Relaxed structures from a DFT study of an ordered monolayer of the alcohol C18H38O (R-OH → RO* + ½ H2, R = octadecyl) on bare Mo(110)

They can include metastable forms, forms that only their symmetry keeps from distorting, and reference structures, such as a clean host or a free molecule. Many lattices were held, and may come from another functional. Learned potentials proposed many of the starting structures, and made any amorphous part.

A slab (18 C, 37 H, 12 Mo and 1 O atoms), relaxed in rev-vdW-DF2 with the first 6 atoms held:
68
Lattice="0.9076 5.1342 0 -3.6304 2.5671 0 0 0 48" pbc="T T F"
Mo -1.815 1.284 1
Mo -2.723 3.851 1
Mo 0 3.851 1
Mo 0 0 3.223
Mo -0.908 2.567 3.223
Mo -1.815 5.134 3.223
Mo -2.737 3.854 5.448
Mo -1.82 1.287 5.451
Mo -0.01 3.863 5.454
Mo -0.011 0.013 7.589
Mo -0.958 2.582 7.638
Mo -1.842 5.178 7.634
O -0.354 5.998 9.088
C -0.311 5.801 10.516
H -2.712 3.431 10.589
H -0.365 4.709 10.694
H -1.223 6.265 10.943
H 0.047 2.348 10.996
C 0.037 1.249 11.142
C 0.139 0.894 12.626
H -1.339 3.649 12.739
H -2.605 7.492 12.738
H -0.753 1.266 13.167
H -2.215 5.11 13.216
C -2.229 4.004 13.296
H -2.129 2.488 14.835
C -2.107 3.594 14.763
H 0.047 3.775 14.874
H -2.996 3.947 15.321
C -0.841 4.116 15.441
H -0.824 5.224 15.386
C -0.711 3.678 16.898
H -0.732 2.57 16.951
H -2.187 6.424 17.007
H -1.599 4.019 17.467
H 0.572 5.299 17.538
C 0.556 4.191 17.58
C -2.941 6.304 19.032
H -1.694 1.349 19.142
H -2.958 5.196 19.073
H -0.198 4.07 19.606
H -2.566 2.788 19.679
C -1.673 6.814 19.716
H -1.555 5.247 21.204
C -1.54 6.355 21.167
H -0.293 1.404 21.281
H -2.428 6.685 21.74
H -1.17 2.84 21.82
C -1.183 1.732 21.854
C -1.054 1.268 23.304
H -0.157 5.294 23.336
H -2.53 4.025 23.434
H -1.946 1.592 23.873
C 0.205 1.78 24.001
H 0.214 2.888 23.972
C -3.308 3.877 25.45
H -3.31 2.769 25.476
H -1.158 4.089 25.603
H -0.579 1.624 26.01
H -2.063 5.505 26.144
C -2.062 4.397 26.164
H -1.928 2.811 27.625
C -1.947 3.917 27.611
H 0.212 4.173 27.799
H -2.858 4.209 28.165
C -0.712 4.463 28.325
H -0.735 5.565 28.366
H -0.641 4.092 29.359

A slab (18 C, 37 H, 12 Mo and 1 O atoms), relaxed in rev-vdW-DF2 with the first 6 atoms held:
68
Lattice="0.9076 5.1342 0 -3.6304 2.5671 0 0 0 48" pbc="T T F"
Mo -1.815 1.284 1
Mo -2.723 3.851 1
Mo 0 3.851 1
Mo 0 0 3.223
Mo -0.908 2.567 3.223
Mo -1.815 5.134 3.223
Mo -2.728 3.847 5.435
Mo -0.002 3.85 5.47
Mo -0.909 6.417 5.465
Mo -0.915 2.571 7.534
Mo 0.895 5.089 7.659
Mo -1.818 5.177 7.654
O -0.429 5.163 9.335
H -1.49 2.073 9.807
C -1.413 1.067 10.317
H -2.931 3.767 10.689
H -1.461 6.085 10.865
C -0.234 1.082 11.274
H -0.418 3.183 11.739
H 0.734 5.242 11.796
C -0.378 2.22 12.287
H -1.351 2.126 12.808
H -1.916 4.983 12.826
C -2.891 4.838 13.33
H -2.82 3.859 13.842
H 0.433 4.348 13.862
C 0.53 3.37 14.373
H -0.438 3.206 14.885
H -1.017 6.205 14.908
C -1.985 6.023 15.416
H -1.877 5.043 15.921
H -3.246 2.954 15.96
C -2.222 7.11 16.465
H -1.052 2.269 17.002
H 0.443 4.354 16.975
C -2.017 2.076 17.509
H -0.991 6.232 18.015
H -2.389 4.14 18.051
C -2.265 3.162 18.557
H -3.229 2.966 19.067
H -0.189 3.469 19.094
C -1.153 3.271 19.602
H -1.028 2.293 20.108
H -1.532 5.333 20.144
C -1.407 4.355 20.65
H -2.372 4.156 21.156
H 0.666 4.666 21.194
C -0.3 4.465 21.698
H -1.594 1.39 22.243
H -0.174 3.487 22.203
C -0.559 5.546 22.747
H -3.026 3.296 23.298
H -1.525 5.343 23.251
C -0.362 0.524 23.799
H -0.742 2.584 24.341
H 0.672 4.68 24.302
C -0.629 1.605 24.847
H -1.604 1.409 25.335
H -2.19 4.447 25.425
C -3.17 4.277 25.915
H -3.076 3.308 26.442
H 0.111 3.785 26.402
C 0.205 2.82 26.935
H -0.773 2.65 27.42
H -1.349 5.68 27.549
C -2.337 5.495 28.003
H -2.261 4.564 28.588
H -2.543 6.318 28.706

A slab (18 C, 37 H, 12 Mo and 1 O atoms), relaxed in rev-vdW-DF2 with the first 6 atoms held:
68
Lattice="0.9076 5.1342 0 -3.6304 2.5671 0 0 0 48" pbc="T T F"
Mo -1.815 1.284 1
Mo -2.723 3.851 1
Mo 0 3.851 1
Mo 0 0 3.223
Mo -0.908 2.567 3.223
Mo -1.815 5.134 3.223
Mo -2.74 3.851 5.446
Mo -0.009 3.861 5.453
Mo -0.914 6.418 5.45
Mo -0.009 0.011 7.593
Mo -0.959 2.58 7.637
Mo -1.839 5.173 7.635
O -0.356 5.996 9.088
C -0.339 5.829 10.52
H -2.743 3.47 10.672
H -0.38 4.741 10.724
H -0.007 2.405 10.932
H -1.267 6.288 10.915
C -0.018 1.32 11.157
C 0.015 1.082 12.667
H -1.473 3.858 12.917
H -2.721 7.693 12.87
H -0.909 1.484 13.128
H -2.379 5.36 13.139
C -2.402 4.273 13.356
C -2.398 4.065 14.87
H -2.409 2.98 15.097
H -0.266 4.278 15.219
H 0.29 1.901 15.291
H -1.171 5.794 15.282
C -1.214 4.726 15.576
C -1.289 4.639 17.101
H -0.978 1.26 17.403
H -1.313 3.578 17.417
H -2.252 5.073 17.435
H 0.819 4.877 17.561
C -0.144 5.365 17.807
C -0.314 5.446 19.325
H -0.021 2.096 19.529
H -1.292 5.916 19.552
H -0.367 4.426 19.753
H -2.77 3.17 19.861
C -0.114 1.106 20.018
C -0.353 1.312 21.514
H -1.333 1.81 21.659
H -2.785 5.673 21.664
H -0.441 0.329 22.017
H -1.917 4.195 22.086
C -2.893 4.707 22.195
C -3.167 4.975 23.676
H -0.513 2.92 23.78
H -1.964 6.769 23.813
H -3.278 4.011 24.211
H -1.106 5.293 24.263
C -2.082 5.81 24.356
C -2.37 6.095 25.83
H 0.286 4.047 25.919
H -2.07 2.752 25.974
H -1.219 1.274 26.427
H -2.493 5.136 26.371
C -2.194 1.793 26.515
C -2.485 2.08 27.989
H -3.456 2.603 28.072
H -1.255 3.875 28.153
H -1.707 6.257 28.529
H -0.423 2.384 28.638
C -1.393 2.907 28.665
H -1.632 3.115 29.719

A slab (36 C, 74 H, 28 Mo and 2 O atoms), relaxed in rev-vdW-DF2 with the first 14 atoms held:
140
Lattice="0 7.7012 0 -6.3532 2.5671 0 0 0 48" pbc="T T F"
Mo -1.815 1.284 1
Mo -5.446 3.851 1
Mo -2.723 3.851 1
Mo 0 3.851 1
Mo -3.63 6.418 1
Mo -0.908 6.418 1
Mo -4.538 8.985 1
Mo 0 0 3.223
Mo -3.63 2.567 3.223
Mo -0.908 2.567 3.223
Mo -4.538 5.134 3.223
Mo -1.815 5.134 3.223
Mo -5.446 7.701 3.223
Mo -2.723 7.701 3.223
Mo -5.449 3.855 5.446
Mo -3.626 6.404 5.426
Mo -4.509 8.979 5.444
Mo -1.816 1.274 5.459
Mo -2.696 3.84 5.485
Mo -6.345 6.42 5.46
Mo -0.904 6.412 5.459
Mo -6.266 2.565 7.564
Mo -3.687 2.589 7.625
Mo -4.459 5.074 7.608
Mo -1.847 5.219 7.64
Mo -5.415 7.623 7.591
Mo -2.695 7.681 7.641
Mo -0.829 2.482 7.715
O -2.454 1.665 9.078
O -0.535 4.295 9.062
H -4.658 6.226 10.241
C -2.595 1.612 10.519
C -0.273 4.463 10.478
H -0.697 0.63 10.562
H -6.329 8.085 10.631
H -5.867 5.035 10.744
H -3.659 9.092 10.738
H -2.367 2.618 10.915
C -5.53 6.075 10.916
H -2.063 7.253 10.87
H -1.218 4.288 11.029
C -1.665 8.261 11.101
H -3.168 5.287 12.062
C -5.079 6.251 12.364
H -4.666 7.269 12.507
H -5.876 9.958 12.473
C -1.416 0.717 12.602
H -4.448 4.195 12.604
H -1.021 1.732 12.803
C -4.028 5.209 12.757
H -0.86 6.364 13.002
H -5.946 6.173 13.05
C -0.424 7.375 13.121
H -2.368 8.344 13.165
H -1.67 4.288 13.907
C -3.537 5.345 14.198
H -3.081 6.343 14.341
H -4.465 9.1 14.348
H -2.996 3.266 14.474
C -2.534 4.265 14.602
C -6.346 10.142 14.573
H -5.905 3.45 14.692
H -4.405 5.309 14.887
H -5.787 8.081 14.923
C -5.338 9.087 15.033
H -0.881 7.552 15.235
H -0.174 3.338 15.754
C -2.03 4.413 16.037
H -1.562 5.409 16.161
H -2.988 8.198 16.191
H -1.506 2.334 16.336
C -1.035 3.33 16.452
C -4.848 9.266 16.469
H -4.387 2.565 16.582
H -2.893 4.401 16.732
H -4.313 7.192 16.783
C -3.847 8.191 16.893
H -5.715 9.254 17.16
H -5.023 4.981 17.595
C -0.525 3.49 17.884
H -0.057 4.487 17.998
H -1.478 7.277 18.023
H -6.351 3.979 18.19
C -5.881 4.976 18.298
C -3.33 8.355 18.321
H -2.859 1.65 18.433
H -1.385 3.482 18.583
H -2.805 6.275 18.619
C -2.332 7.271 18.729
H -4.187 8.348 19.025
H -3.505 4.069 19.439
C -5.363 5.142 19.727
H -4.895 6.14 19.835
H -6.308 8.921 19.855
H -4.832 3.065 20.034
C -4.363 4.063 20.141
C -1.809 7.429 20.156
H -1.337 0.724 20.268
H -6.219 5.135 20.43
H -1.28 5.349 20.45
C -0.809 6.346 20.561
H -2.663 7.421 20.863
H -1.987 3.161 21.294
C -3.848 4.232 21.57
H -3.382 5.23 21.678
H -4.782 8.006 21.704
H -3.315 2.157 21.886
C -2.849 3.155 21.992
C -0.29 6.506 21.989
H -6.175 10.07 22.102
H -4.707 4.227 22.271
H -6.108 6.995 22.285
C -5.643 7.993 22.402
H -1.147 6.496 22.692
H -0.472 2.27 23.165
C -2.341 3.331 23.423
H -1.879 4.332 23.528
H -3.264 7.104 23.585
H -1.798 1.26 23.749
C -5.139 8.156 23.835
C -1.339 2.262 23.856
H -4.674 9.154 23.951
H -3.202 3.326 24.12
H -4.597 6.08 24.125
C -4.142 7.079 24.261
H -6.004 8.145 24.527
H -5.311 3.936 25.047
C -0.841 2.442 25.291
H -0.384 3.444 25.394
H -1.786 6.159 25.469
H -0.287 0.364 25.664
C -6.191 3.937 25.713
C -3.67 7.23 25.708
H -3.218 8.231 25.838
H -1.707 2.434 25.98
H -3.12 5.148 26.064
C -2.671 6.153 26.127
H -4.549 7.205 26.38
H -5.831 4.095 26.742
H -2.32 6.301 27.16

A slab (36 C, 74 H, 28 Mo and 2 O atoms), relaxed in rev-vdW-DF2 with the first 14 atoms held:
140
Lattice="-9.076 2.5671 0 -0.9076 -5.1342 0 0 0 48" pbc="T T F"
Mo -2.723 -3.851 1
Mo -9.076 -1.284 1
Mo -6.353 -1.284 1
Mo -3.63 -1.284 1
Mo -0.908 -1.284 1
Mo -7.261 1.283 1
Mo -4.538 1.284 1
Mo -7.261 -2.567 3.223
Mo -4.538 -2.567 3.223
Mo -1.815 -2.567 3.223
Mo -8.168 0 3.223
Mo -5.446 0 3.223
Mo -2.723 0 3.223
Mo 0 0 3.223
Mo -0.895 -1.274 5.432
Mo -2.718 -3.851 5.463
Mo -9.071 -1.282 5.468
Mo -6.348 -1.291 5.465
Mo -3.624 -1.304 5.457
Mo -7.242 1.264 5.451
Mo -4.521 1.27 5.458
Mo -7.169 -2.563 7.632
Mo -4.528 -2.577 7.606
Mo -8.234 0.027 7.617
Mo -2.684 -0.016 7.621
Mo -9.01 2.488 7.569
Mo -1.778 -2.587 7.672
Mo -5.426 -0.027 7.653
O -3.27 -3.493 9.077
O -6.973 -0.86 9.079
H -7.859 1.194 10.295
C -3.477 -3.588 10.509
H -4.126 -1.55 10.535
C -7.256 -0.844 10.501
H -4.438 -4.118 10.649
H -8.231 -1.349 10.626
H -2.664 -4.221 10.915
H -6.478 -1.449 11.003
C -7.328 0.573 11.047
H -6.312 1.004 11.142
C -3.526 -2.224 11.18
H -2.511 -1.782 11.225
H -9.603 -2.44 12.105
H -9.096 0.204 12.217
C -8.088 0.64 12.371
H -5.159 -2.775 12.479
H -4.801 -0.24 12.524
C -4.16 -2.303 12.572
C -8.243 2.065 12.898
H -8.151 -2.633 13.099
H -7.598 0.01 13.138
H -3.574 -2.975 13.229
C -4.321 -0.936 13.241
H -3.324 -0.504 13.457
H -1.444 -3.461 13.911
H -1.037 -0.818 13.928
C -9.105 2.151 14.156
H -6.147 -1.421 14.29
H -5.771 1.092 14.393
C -5.157 -0.978 14.521
C -1.072 -4.133 14.709
H -8.689 1.488 14.939
H -9.145 -1.179 14.98
C -5.358 0.4 15.154
H -4.69 -1.661 15.256
H -4.373 0.822 15.437
H -3.005 -4.409 15.632
H -2.454 -1.939 15.711
C -1.998 -4.046 15.919
H -7.266 -0.018 16.087
H -7.748 -2.657 16.215
C -6.278 0.394 16.376
C -2.118 -2.638 16.501
H -1.644 -4.739 16.706
H -1.116 -2.28 16.81
C -6.466 1.781 16.99
H -5.878 -0.3 17.141
H -6.387 -2.953 17.298
H -4.076 -2.92 17.376
H -3.54 -0.456 17.505
C -3.074 -2.563 17.69
H -8.406 1.413 17.881
H -8.851 -1.238 18.017
C -7.415 1.804 18.189
C -3.204 -1.164 18.288
H -2.741 -3.269 18.475
H -2.205 -0.805 18.606
C -8.493 -1.938 18.797
H -7.048 1.105 18.966
H -7.502 -1.553 19.111
H -5.16 -1.474 19.158
H -4.656 0.995 19.295
C -4.164 -1.106 19.475
H -1.366 -4.847 19.676
H -0.885 -2.371 19.82
C -9.448 -1.901 19.99
C -4.31 0.29 20.077
H -3.823 -1.811 20.258
H -3.314 0.66 20.392
C -9.607 -0.508 20.598
H -9.094 -2.604 20.769
H -8.614 -0.131 20.913
H -6.261 -0.039 20.953
H -6.679 -2.699 21.089
C -5.267 0.337 21.267
H -2.482 -3.407 21.477
H -1.986 -0.935 21.635
C -1.486 -3.037 21.792
C -6.329 -3.402 21.869
H -4.916 -0.365 22.048
H -5.334 -3.027 22.183
C -1.635 -1.646 22.408
H -1.136 -3.746 22.566
H -0.639 -1.277 22.722
H -7.372 1.406 22.748
H -7.799 -1.261 22.911
C -6.375 1.775 23.062
H -3.585 -1.972 23.285
H -3.066 0.498 23.454
C -2.588 -1.609 23.603
C -7.427 -1.969 23.678
H -6.025 1.065 23.836
H -6.426 -1.593 23.969
C -2.73 -0.22 24.226
H -2.241 -2.324 24.373
H -9.352 -2.302 24.602
H -1.734 0.137 24.555
H -8.85 0.189 24.771
C -8.351 -1.933 24.896
H -4.689 -0.537 25.083
H -5.087 -3.189 25.275
C -3.695 -0.178 25.412
C -8.475 -0.539 25.509
H -7.978 -2.644 25.656
H -7.495 -0.174 25.861
C -4.736 -3.918 26.023
H -3.356 -0.893 26.183
H -3.765 -3.558 26.401
H -9.163 -0.531 26.369
H -4.54 1.227 26.864

A slab (36 C, 74 H, 28 Mo and 2 O atoms), relaxed in rev-vdW-DF2 with the first 14 atoms held:
140
Lattice="4.538 10.2683 0 -3.6304 2.5671 0 0 0 48" pbc="T T F"
Mo -1.815 1.284 1
Mo -2.723 3.851 1
Mo 0 3.851 1
Mo -0.908 6.418 1
Mo 1.815 6.418 1
Mo 0.908 8.985 1
Mo 3.63 8.985 1
Mo 0 0 3.223
Mo -0.908 2.567 3.223
Mo -1.815 5.134 3.223
Mo 0.908 5.134 3.223
Mo 0 7.701 3.223
Mo 2.723 7.701 3.223
Mo 1.815 10.268 3.223
Mo 2.699 11.566 5.427
Mo -2.737 3.852 5.471
Mo 0 3.855 5.453
Mo -0.922 6.42 5.46
Mo 1.81 6.428 5.46
Mo 0.901 8.982 5.454
Mo 3.625 8.992 5.466
Mo -3.602 2.551 7.584
Mo -1.827 5.138 7.602
Mo 0.851 5.136 7.645
Mo 2.731 7.714 7.59
Mo -0.95 2.626 7.655
Mo -0.004 7.744 7.654
Mo 1.748 10.298 7.661
O 0.548 3.409 9.096
O 1.521 8.595 9.106
H 3.809 8.769 10.405
C 0.586 3.225 10.53
C 1.688 8.486 10.54
H 0.622 2.134 10.718
H -0.929 6.12 10.67
H 2.902 10.249 10.728
H 1.705 7.406 10.787
H -0.368 3.617 10.936
H 1.723 5.009 10.885
H 0.791 8.937 11.01
C 2.961 9.175 10.997
C -1.855 6.5 11.146
H 1.756 11.797 12.278
C 3.245 9.013 12.49
H 0.005 0.469 12.644
C -1.785 6.325 12.663
H 3.272 7.935 12.748
H 0.347 6.64 12.753
H -1.749 5.246 12.913
C 0.942 12.226 12.896
H -0.607 8.104 13.01
H 0.923 4.152 13.135
H 2.42 9.447 13.087
C -0.562 7.024 13.257
H -1.11 1.959 14.149
C 1.281 12.057 14.377
H -1.92 3.485 14.513
H 1.29 10.978 14.63
H 1.747 7.102 14.708
C -1.913 2.407 14.767
C -0.396 6.86 14.766
H -0.378 5.782 15.021
H 0.863 8.6 15.009
H 4.107 9.935 14.994
H -1.273 7.283 15.294
C 0.887 7.522 15.266
H 0.582 2.372 16.019
C -1.568 2.241 16.247
H -0.205 3.917 16.356
H -1.577 1.163 16.508
C -0.215 2.842 16.627
H 3.293 7.566 16.592
C 1.146 7.37 16.763
H -2.364 2.702 16.864
H 2.455 9.085 16.921
H 1.154 6.295 17.029
C 2.468 8.008 17.187
H 0.313 7.818 17.338
H -1.357 5.404 17.883
C 0.124 2.696 18.111
H 1.481 4.378 18.223
H 0.116 1.622 18.385
C -2.156 5.87 18.492
H 1.301 10.594 18.456
H -0.675 3.164 18.719
C 2.784 7.861 18.673
H 4.118 9.559 18.79
H 2.787 6.786 18.943
C 0.493 11.051 19.062
H 1.974 8.319 19.273
H 0.329 5.869 19.758
C -1.821 5.72 19.976
H -0.469 7.406 20.101
H -1.827 4.646 20.246
H 2.975 11.06 20.323
C -0.474 6.33 20.365
C 0.826 10.905 20.544
H 1.007 3.617 20.582
H -2.368 2.328 20.661
H 0.824 9.831 20.816
C 2.17 11.521 20.929
H 3.653 8.8 21.151
H 2.006 6.34 21.643
C -0.144 6.174 21.849
H 1.193 7.87 21.991
H -0.142 5.097 22.113
H 0.111 1.272 22.198
C 1.196 6.792 22.248
C 2.5 11.37 22.413
H -0.704 2.8 22.549
H -0.953 6.627 22.455
H 2.502 10.294 22.679
C -0.698 1.721 22.807
H 1.693 11.826 23.018
H 0.034 9.4 23.552
C 1.515 6.628 23.733
H 2.821 8.344 23.909
H 1.53 5.549 23.986
H -1.854 4.334 24.087
C 2.84 7.263 24.154
C -0.37 1.559 24.29
H 0.693 7.064 24.334
H 0.934 3.276 24.45
H -0.352 0.48 24.542
C 0.957 2.196 24.697
H -1.187 1.995 24.896
H 1.681 9.927 25.479
C -0.479 9.655 25.641
H -0.437 8.575 25.876
H 0.791 11.41 25.889
H -0.187 4.876 25.988
C 0.831 10.322 26.06
C -2.343 4.592 26.18
H 2.316 7.496 26.239
H -2.296 3.514 26.421
H -1.081 6.356 26.396
C -1.032 5.27 26.577
H 0.459 2.436 26.786
H 1.047 10.159 27.127
H -0.8 5.119 27.642

A slab (18 C, 37 H, 16 Mo and 1 O atoms), relaxed in rev-vdW-DF2 with the first 8 atoms held:
72
Lattice="-5.4456 0 0 -0.9076 -5.1342 0 0 0 48" pbc="T T F"
Mo -5.446 -3.851 1
Mo -2.723 -3.851 1
Mo -3.63 -1.284 1
Mo -0.908 -1.284 1
Mo -4.538 -2.567 3.223
Mo -1.815 -2.567 3.223
Mo -2.723 0 3.223
Mo 0 0 3.223
Mo -3.646 -1.285 5.434
Mo -5.448 -3.853 5.476
Mo -2.721 -3.853 5.465
Mo -0.921 -1.258 5.451
Mo -1.889 -2.575 7.619
Mo -4.608 -2.486 7.585
Mo -5.36 -0.029 7.648
Mo -3.655 -5.133 7.665
O -2.161 -4.272 9.062
H -3.151 -2.277 10.206
C -2.131 -4.123 10.505
H -1.12 -3.758 10.769
H -4.198 -3.577 10.801
C -3.195 -3.124 10.928
H -2.279 -5.124 10.954
H -3.886 -0.654 11.79
C -3.029 -2.557 12.336
H -1.994 -2.18 12.459
H -5.049 -1.783 12.488
C -4.01 -1.41 12.591
H -3.161 -3.347 13.101
H -5.589 -3.972 13.353
C -3.84 -0.739 13.95
H -2.798 -0.373 14.048
H -1.309 -5.075 14.092
C -5.711 -4.708 14.171
H -3.971 -1.485 14.757
H -0.931 -2.112 14.927
C -5.517 -4.009 15.515
H -4.475 -3.637 15.584
H -2.08 -3.219 15.684
C -1.037 -2.849 15.747
H -5.625 -4.746 16.334
H -1.692 -0.251 16.505
C -0.83 -2.149 17.089
H -5.232 -1.779 17.152
H -2.836 -1.36 17.264
C -1.794 -0.988 17.325
H -0.933 -2.886 17.909
H -3.363 -3.528 18.086
H -1.451 -5.05 18.727
C -1.585 -0.289 18.667
H -4.502 -4.641 18.85
C -3.46 -4.266 18.906
H -1.685 -1.027 19.486
H -4.121 -1.669 19.68
C -3.247 -3.567 20.248
H -2.206 -3.191 20.303
H -5.257 -2.789 20.437
C -4.216 -2.412 20.496
H -3.34 -4.307 21.066
H -5.788 -4.951 21.301
C -4.005 -1.722 21.843
H -2.966 -1.341 21.9
H -0.573 -0.953 22.03
C -4.979 -0.575 22.102
H -4.095 -2.469 22.655
H -1.149 -3.126 22.933
C -5.689 -5.041 23.463
H -4.651 -4.663 23.531
H -2.266 -4.267 23.711
C -1.227 -3.899 23.716
H -4.879 -0.668 24.258
H -1.048 -3.413 24.688

A slab (18 C, 37 H, 16 Mo and 1 O atoms), relaxed in rev-vdW-DF2 with the first 8 atoms held:
72
Lattice="5.4456 0 0 -1.8152 5.1342 0 0 0 48" pbc="T T F"
Mo 0.908 1.284 1
Mo 3.63 1.284 1
Mo 0 3.851 1
Mo 2.723 3.851 1
Mo 0 0 3.223
Mo 2.723 0 3.223
Mo -0.908 2.567 3.223
Mo 1.815 2.567 3.223
Mo 0.924 1.27 5.419
Mo 3.641 1.27 5.477
Mo 0.01 3.847 5.478
Mo 2.722 3.852 5.464
Mo -0.823 2.503 7.556
Mo 2.622 0.066 7.657
Mo 1.875 2.541 7.656
Mo -1.762 5.082 7.694
O 2.111 4.253 9.055
C 1.916 4.035 10.478
H 0.927 3.551 10.574
H 3.265 0.975 10.737
H 0.333 0.933 10.815
H 2.697 3.318 10.797
C 3.792 0.178 11.3
C 5.195 0.63 11.708
H 3.196 0.002 12.215
H -0.72 2.674 12.249
H -1.527 4.902 12.152
H 1.771 2.397 12.589
C -0.301 1.767 12.73
C 1.044 2.109 13.369
H 4.428 1.498 13.533
H 1.464 1.199 13.844
H 0.437 4.099 13.965
H 2.946 3.998 14.158
C 0.941 3.22 14.414
C 2.292 3.652 14.983
H 0.28 2.889 15.239
H 2.805 2.773 15.423
H 3.484 0.497 15.598
H 0.551 0.404 15.783
C 2.181 4.752 16.039
C 5.346 0.051 16.608
H 1.526 4.407 16.863
H -1.399 4.303 17.038
H 4.715 2.019 17.248
H 1.788 1.938 17.395
C -0.206 1.14 17.673
C 1.15 1.579 18.227
H 4.599 0.784 18.504
H 1.675 0.699 18.648
H 0.52 3.545 18.877
H 3.041 3.468 19.013
C 1.049 2.666 19.296
C 2.407 3.103 19.845
H 0.414 2.305 20.129
H 2.936 2.221 20.257
H 1.796 5.072 20.505
H -1.134 4.959 20.662
C 2.309 4.182 20.923
C 3.667 4.599 21.487
H 1.662 3.823 21.745
H -1.267 3.707 21.901
H 1.916 1.367 22.236
H 4.845 1.418 22.17
C -0.053 0.541 22.569
C 1.313 0.994 23.086
H 4.784 0.165 23.415
H 1.862 0.119 23.482
H 0.68 2.958 23.794
C 1.221 2.071 24.166
H 2.218 2.402 24.498
H 0.677 1.7 25.05

A slab (18 C, 37 H, 16 Mo and 1 O atoms), relaxed in rev-vdW-DF2 with the first 8 atoms held:
72
Lattice="3.6304 5.1342 0 -3.6304 2.5671 0 0 0 48" pbc="T T F"
Mo -1.815 1.284 1
Mo 0.908 1.284 1
Mo 0 3.851 1
Mo 2.723 3.851 1
Mo 0 0 3.223
Mo -0.908 2.567 3.223
Mo 1.815 2.567 3.223
Mo 0.908 5.134 3.223
Mo -0.014 3.861 5.433
Mo 0.903 1.291 5.461
Mo 2.71 3.851 5.467
Mo 1.823 6.41 5.462
Mo -0.005 0.009 7.595
Mo -1.782 5.113 7.583
Mo -0.972 2.611 7.653
Mo 0.859 5.18 7.67
O -1.246 0.885 9.081
H 0.945 1.51 10.258
C -1.043 0.783 10.519
H 2.804 4.855 10.744
H -0.206 2.748 10.782
C 0.093 1.694 10.947
H 1.63 6.191 11.004
H -1.129 4.927 11.927
C 0.576 1.493 12.382
H -2.712 3.016 12.517
H 1.353 3.495 12.65
C 1.723 2.452 12.713
H -0.255 1.641 13.1
H 0.622 5.713 13.583
H -0.882 3.75 14.134
C -1.27 4.786 14.08
C -0.139 5.768 14.389
H -0.534 6.803 14.362
H 1.585 2.293 14.869
H -1.212 1.338 15.252
C 0.537 5.517 15.737
H 0.941 4.486 15.759
H -2.382 2.405 16.038
C 1.655 6.509 16.055
H -0.227 5.557 16.539
H 0.578 2.083 16.931
C -1.301 1.118 17.403
H 2.74 5.224 17.418
C -0.19 2.115 17.729
H -0.601 3.144 17.71
H 1.565 6.282 18.204
H -1.271 5.395 18.614
C 0.479 1.863 19.08
H -2.739 3.402 19.1
C 1.588 2.862 19.409
H 1.175 3.89 19.384
H -0.289 1.894 19.878
H 0.505 6.137 20.308
H -0.974 4.151 20.791
C -1.383 5.18 20.764
H 2.95 4.639 21.066
C -0.273 6.177 21.097
H 1.474 2.65 21.557
H -1.348 1.721 22.016
H 0.777 4.895 22.488
C 0.377 5.927 22.458
H -2.529 2.813 22.748
C -2.135 1.779 22.794
H -0.4 5.972 23.247
H 0.429 2.459 23.748
C -1.505 1.537 24.167
H 2.512 5.635 24.21
C -0.382 2.521 24.494
H -0.752 3.56 24.491
H 1.339 6.736 24.942
H 0.058 2.323 25.483
